Relaxed structures from a DFT study of SiH3OC(CH3)(CHC(CH3)(O)) adsorbed on Mo(111)

They can include metastable forms and reference structures, such as a clean host or a free molecule. Learned potentials proposed many of the starting structures, and made any amorphous part.

A slab (C5H10Mo84O2Si), relaxed in rev-vdW-DF2 with the first 42 atoms held:
102
Lattice="11.7814 0 0 -5.8907 10.203 0 0 0 27.5" pbc="T T F"
Mo 9.257 0.486 6
Mo 1.683 1.943 6
Mo 5.891 3.401 6
Mo -1.683 4.859 6
Mo 2.525 6.316 6
Mo 6.732 7.774 6
Mo -0.841 9.231 6
Mo 6.732 0.972 6.909
Mo -0.841 2.429 6.909
Mo 3.366 3.887 6.909
Mo 7.574 5.344 6.909
Mo 0 6.802 6.909
Mo 4.208 8.26 6.909
Mo -3.366 9.717 6.909
Mo 0 0 7.818
Mo 4.208 1.458 7.818
Mo 8.415 2.915 7.818
Mo 0.842 4.373 7.818
Mo 5.049 5.83 7.818
Mo -2.525 7.288 7.818
Mo 1.683 8.745 7.818
Mo 9.257 0.486 8.727
Mo 1.683 1.943 8.727
Mo 5.891 3.401 8.727
Mo -1.683 4.859 8.727
Mo 2.525 6.316 8.727
Mo 6.732 7.774 8.727
Mo -0.841 9.231 8.727
Mo 6.732 0.972 9.636
Mo -0.841 2.429 9.636
Mo 3.366 3.887 9.636
Mo 7.574 5.344 9.636
Mo 0 6.802 9.636
Mo 4.208 8.26 9.636
Mo -3.366 9.717 9.636
Mo 0 0 10.545
Mo 4.208 1.458 10.545
Mo 8.415 2.915 10.545
Mo 0.842 4.373 10.545
Mo 5.049 5.83 10.545
Mo -2.525 7.288 10.545
Mo 1.683 8.745 10.545
Mo 9.263 0.482 11.46
Mo 1.673 1.946 11.464
Mo 5.886 3.408 11.46
Mo -1.675 4.865 11.465
Mo 2.521 6.314 11.472
Mo 6.73 7.775 11.476
Mo -0.851 9.223 11.455
Mo 6.729 0.957 12.321
Mo -0.841 2.431 12.398
Mo 3.356 3.876 12.394
Mo 7.574 5.341 12.395
Mo -0.007 6.808 12.379
Mo 4.199 8.253 12.403
Mo -3.368 9.713 12.395
Mo 11.776 -0.001 13.306
Mo 4.206 1.459 13.256
Mo 8.408 2.907 13.252
Mo 0.832 4.392 13.315
Mo 5.042 5.826 13.307
Mo -2.51 7.281 13.315
Mo 1.647 8.749 13.272
Mo 9.246 0.47 14.199
Mo 5.889 3.403 14.223
Mo -1.706 4.839 14.234
Mo 2.494 6.353 14.226
Mo -0.846 9.22 14.204
Mo 1.692 1.942 14.269
Mo 6.729 7.774 14.286
Mo 6.724 0.977 14.946
Mo -0.848 2.442 15.038
Mo 3.349 3.86 15.035
Mo 7.577 5.303 15.035
Mo 4.147 8.264 15.037
Mo -3.347 9.753 15.036
Mo 0.005 6.798 15.128
Mo 5.049 5.832 15.733
Mo 5.891 10.196 15.738
Mo 4.227 1.423 15.844
Mo 8.42 2.851 15.831
Mo 0.889 4.367 15.816
Mo -2.642 7.301 15.765
Mo 1.601 8.749 15.94
O 0.351 5.959 17.081
Si 6.761 1.315 17.434
H 8.469 1.92 17.446
H 5.006 0.925 17.483
C 0.54 7.269 17.538
H -1.605 7.377 17.846
C 1.877 7.644 17.945
H 2.652 6.875 18.002
O 1.202 9.878 17.966
C 2.266 8.996 18.111
H 9.748 0.22 18.317
C -0.664 7.719 18.337
H -0.719 8.804 18.462
H 6.534 2.086 18.698
H 4.312 8.721 18.652
C 3.52 9.475 18.762
H -0.665 7.234 19.329
H 3.351 9.645 19.841

A slab (C5H10Mo84O2Si), relaxed in rev-vdW-DF2 with the first 42 atoms held:
102
Lattice="11.7814 0 0 -5.8907 10.203 0 0 0 27.5" pbc="T T F"
Mo 9.257 0.486 6
Mo 1.683 1.943 6
Mo 5.891 3.401 6
Mo -1.683 4.859 6
Mo 2.525 6.316 6
Mo 6.732 7.774 6
Mo -0.841 9.231 6
Mo 6.732 0.972 6.909
Mo -0.841 2.429 6.909
Mo 3.366 3.887 6.909
Mo 7.574 5.344 6.909
Mo 0 6.802 6.909
Mo 4.208 8.26 6.909
Mo -3.366 9.717 6.909
Mo 0 0 7.818
Mo 4.208 1.458 7.818
Mo 8.415 2.915 7.818
Mo 0.842 4.373 7.818
Mo 5.049 5.83 7.818
Mo -2.525 7.288 7.818
Mo 1.683 8.745 7.818
Mo 9.257 0.486 8.727
Mo 1.683 1.943 8.727
Mo 5.891 3.401 8.727
Mo -1.683 4.859 8.727
Mo 2.525 6.316 8.727
Mo 6.732 7.774 8.727
Mo -0.841 9.231 8.727
Mo 6.732 0.972 9.636
Mo -0.841 2.429 9.636
Mo 3.366 3.887 9.636
Mo 7.574 5.344 9.636
Mo 0 6.802 9.636
Mo 4.208 8.26 9.636
Mo -3.366 9.717 9.636
Mo 0 0 10.545
Mo 4.208 1.458 10.545
Mo 8.415 2.915 10.545
Mo 0.842 4.373 10.545
Mo 5.049 5.83 10.545
Mo -2.525 7.288 10.545
Mo 1.683 8.745 10.545
Mo 9.251 0.487 11.467
Mo 1.685 1.942 11.47
Mo 5.89 3.397 11.473
Mo -1.676 4.854 11.458
Mo 2.526 6.317 11.466
Mo 6.718 7.776 11.463
Mo -0.84 9.236 11.461
Mo 0.011 6.801 12.334
Mo 6.724 0.956 12.371
Mo -0.845 2.429 12.386
Mo 3.363 3.872 12.403
Mo 7.573 5.347 12.385
Mo 4.19 8.263 12.395
Mo -3.364 9.71 12.394
Mo -2.528 7.283 13.244
Mo 4.23 1.441 13.32
Mo 8.398 2.908 13.293
Mo 0.848 4.382 13.296
Mo 5.038 5.842 13.312
Mo 1.657 8.755 13.296
Mo 5.89 10.2 13.302
Mo 9.229 0.48 14.233
Mo 5.867 3.399 14.214
Mo -1.697 4.87 14.199
Mo 2.515 6.334 14.235
Mo -0.841 9.216 14.207
Mo 1.693 1.95 14.276
Mo 6.717 7.775 14.26
Mo -0.858 2.458 15.01
Mo 3.358 3.874 15.042
Mo 7.584 5.347 15.023
Mo -0.017 6.808 15
Mo -3.354 9.684 15.035
Mo 6.753 0.956 15.13
Mo 4.142 8.276 15.052
Mo 5.025 5.831 15.746
Mo 5.879 10.198 15.731
Mo 4.122 1.378 15.831
Mo 8.495 2.966 15.784
Mo 0.819 4.395 15.757
Mo -2.599 7.237 15.834
Mo 1.665 8.745 15.972
O 7.322 1.827 17.016
C 6.908 0.554 17.417
H 1.347 7.705 17.436
Si -0.345 7.284 17.462
H -2.047 6.91 17.569
H 2.822 9.417 17.627
C 5.507 0.68 17.888
H 5.196 1.716 18.108
C 2.078 10.044 18.228
C -1.153 9.87 18.416
H -0.018 6.239 18.489
O -0.689 8.627 18.512
H -3.23 9.399 18.648
H 8.634 0.608 18.66
H 3.049 0.925 18.917
H 1.66 9.41 19.014
C -2.485 10.098 19.061
H -2.405 9.894 20.142
